Relaxed structures: P63/mmc Zr(10-10) on Cmcm CaSO4(001)

4 cells of Zr(10-10) on 3 of CaSO4(001), with [1-210] along [010]; the film is strained by +1.3% and −4.5% in the plane and +1.7% along its normal. The learned potential PET-MAD placed the film on the substrate, for up to three pairs of terminations. DFT then relaxed up to 6 Å on each side of the interface, with the rest of the substrate held and the rest of the film rigid, and the same atoms of each slab alone.

The interface (Ca18O72S18Zr40), relaxed in r2SCAN+rVV10:
148
Lattice="-4.1084 4.6169 0 -5.7284 -9.2339 0 0 0 48" pbc="T T F"
O -5.979 -3.744 7.153
O -5.439 0.873 7.153
O -0.79 0.873 7.153
O -6.846 -6.206 8.264
O -8.076 -3.164 8.27
O -3.428 -3.164 8.27
S -6.593 -3.049 8.283
S -1.944 -3.049 8.283
O -6.306 -1.589 8.264
O -1.658 -1.589 8.264
O -2.888 1.453 8.27
S -1.405 1.568 8.283
Ca -4.59 -5.302 8.373
Ca -4.05 -0.685 8.373
Ca -3.51 3.932 8.373
O -6.045 -3.658 9.528
O -5.505 0.959 9.528
O -0.857 0.959 9.528
O -4.339 -5.573 10.641
O -3.799 -0.956 10.641
O -3.259 3.661 10.641
O -6.93 -6.093 11.834
Ca -5.799 -3.93 11.817
O -8.171 -3.06 11.832
O -3.522 -3.06 11.832
S -7.861 -1.615 11.83
S -3.213 -1.615 11.83
O -6.39 -1.476 11.834
O -1.742 -1.476 11.834
Ca -5.259 0.687 11.817
Ca -0.611 0.687 11.817
O -2.982 1.557 11.832
S -2.673 3.002 11.83
O -4.347 -5.563 13.006
O -3.807 -0.946 13.006
O -3.267 3.671 13.006
O -6.03 -3.671 14.132
O -5.49 0.946 14.132
O -0.842 0.946 14.132
O -6.851 -6.185 15.312
Ca -4.575 -5.307 15.312
O -8.086 -3.148 15.312
O -3.438 -3.148 15.312
S -6.618 -3.011 15.312
S -1.969 -3.011 15.312
O -6.311 -1.568 15.312
O -1.662 -1.568 15.312
Ca -4.035 -0.69 15.312
O -2.898 1.469 15.312
S -1.429 1.606 15.312
Ca -3.495 3.927 15.312
O -6.03 -3.671 16.492
O -5.49 0.946 16.492
O -0.842 0.946 16.492
O -4.347 -5.563 17.618
O -3.807 -0.946 17.618
O -3.267 3.671 17.618
O -6.939 -6.086 18.798
Ca -5.802 -3.927 18.798
O -8.175 -3.049 18.798
O -3.526 -3.049 18.798
S -7.868 -1.606 18.798
S -3.219 -1.606 18.798
O -6.399 -1.469 18.798
O -1.751 -1.469 18.798
Ca -5.262 0.69 18.798
Ca -0.614 0.69 18.798
O -2.986 1.568 18.798
S -2.679 3.011 18.798
O -4.347 -5.563 19.977
O -3.807 -0.946 19.977
O -3.267 3.671 19.977
O -6.03 -3.671 21.104
O -5.49 0.946 21.104
O -0.842 0.946 21.104
Ca -4.595 -5.281 22.231
O -6.853 -6.183 22.301
O -8.101 -3.136 22.265
O -3.442 -3.129 22.28
S -6.63 -2.997 22.276
S -1.969 -2.999 22.286
O -6.319 -1.551 22.265
O -1.65 -1.557 22.269
Ca -4.035 -0.673 22.269
O -2.899 1.468 22.298
S -1.424 1.6 22.301
Ca -3.496 3.927 22.304
O -6.045 -3.656 23.461
O -0.835 0.938 23.485
O -5.494 0.962 23.479
O -4.355 -5.529 24.483
O -3.596 -0.876 24.523
O -3.377 3.592 24.661
O -8.169 -3.04 25.631
S -7.85 -1.6 25.625
O -6.378 -1.474 25.611
O -6.963 -6.1 25.7
O -3.557 -2.983 25.716
Ca -5.815 -3.933 25.758
S -3.196 -1.554 25.761
Ca -5.361 0.688 25.825
S -2.695 2.971 25.811
Ca -6.282 -8.486 25.905
O -2.986 1.517 25.899
O -1.718 -1.486 25.988
O -4.302 -5.546 26.823
O -3.879 -0.844 26.867
O -8.956 -5.584 27.036
Zr -0.925 -1.444 28.706
Zr -3.165 0.492 28.65
Zr -4.836 -5.034 28.947
Zr -6.926 -2.734 29.11
Zr -7.804 -5.461 29.402
Zr -5.887 -7.827 29.848
Zr -5.89 0.318 29.901
Zr -3.958 -2.176 29.959
Zr -3.834 2.089 31.392
Zr -1.949 -0.369 31.539
Zr -5.838 -3.844 31.701
Zr -7.817 -1.441 31.661
Zr -6.727 -6.683 32.604
Zr -8.799 -4.34 32.567
Zr -2.784 -3.187 32.682
Zr -4.845 -0.863 32.66
Zr -4.767 -4.938 34.406
Zr -6.821 -2.629 34.406
Zr -2.929 0.833 34.406
Zr -4.984 3.142 34.406
Zr -5.689 -7.817 35.458
Zr -7.743 -5.508 35.458
Zr -3.852 -2.046 35.458
Zr -5.906 0.263 35.458
Zr -5.792 -3.787 37.234
Zr -7.846 -1.478 37.234
Zr -1.901 -0.324 37.234
Zr -3.955 1.984 37.234
Zr -6.713 -6.666 38.288
Zr -8.767 -4.357 38.288
Zr -2.821 -3.203 38.288
Zr -4.876 -0.895 38.288
Zr -4.764 -4.94 39.996
Zr -6.818 -2.632 39.996
Zr -2.927 0.831 39.996
Zr -4.981 3.139 39.996
Zr -5.687 -7.823 41.014
Zr -7.741 -5.515 41.014
Zr -3.85 -2.052 41.014
Zr -5.904 0.256 41.014

The strained slab of P63/mmc Zr(10-10) alone (Zr40), relaxed in r2SCAN+rVV10:
40
Lattice="-4.1084 4.6169 0 -5.7284 -9.2339 0 0 0 25.6" pbc="T T F"
Zr -1.066 -1.244 6.75
Zr -4.96 -4.705 6.75
Zr -7.003 -2.404 6.751
Zr -3.118 1.059 6.75
Zr -5.874 -7.594 7.703
Zr -7.929 -5.285 7.704
Zr -4.036 -1.821 7.701
Zr -6.091 0.488 7.702
Zr -3.925 -5.861 9.441
Zr -5.983 -3.555 9.445
Zr -2.088 -0.089 9.45
Zr -4.147 2.215 9.45
Zr -6.901 -6.437 10.528
Zr -8.956 -4.129 10.53
Zr -3.011 -2.974 10.53
Zr -5.064 -0.667 10.53
Zr -4.953 -4.71 12.293
Zr -7.007 -2.401 12.293
Zr -1.062 -1.247 12.293
Zr -3.116 1.061 12.293
Zr -5.875 -7.589 13.346
Zr -7.929 -5.281 13.346
Zr -4.038 -1.818 13.346
Zr -6.092 0.491 13.346
Zr -3.924 -5.867 15.122
Zr -5.979 -3.559 15.122
Zr -2.087 -0.096 15.122
Zr -4.142 2.212 15.122
Zr -6.899 -6.438 16.176
Zr -8.953 -4.13 16.176
Zr -3.008 -2.975 16.176
Zr -5.062 -0.667 16.176
Zr -4.95 -4.712 17.884
Zr -7.004 -2.404 17.884
Zr -1.059 -1.25 17.884
Zr -3.113 1.059 17.884
Zr -5.873 -7.595 18.902
Zr -7.928 -5.287 18.902
Zr -4.036 -1.824 18.902
Zr -6.091 0.484 18.902
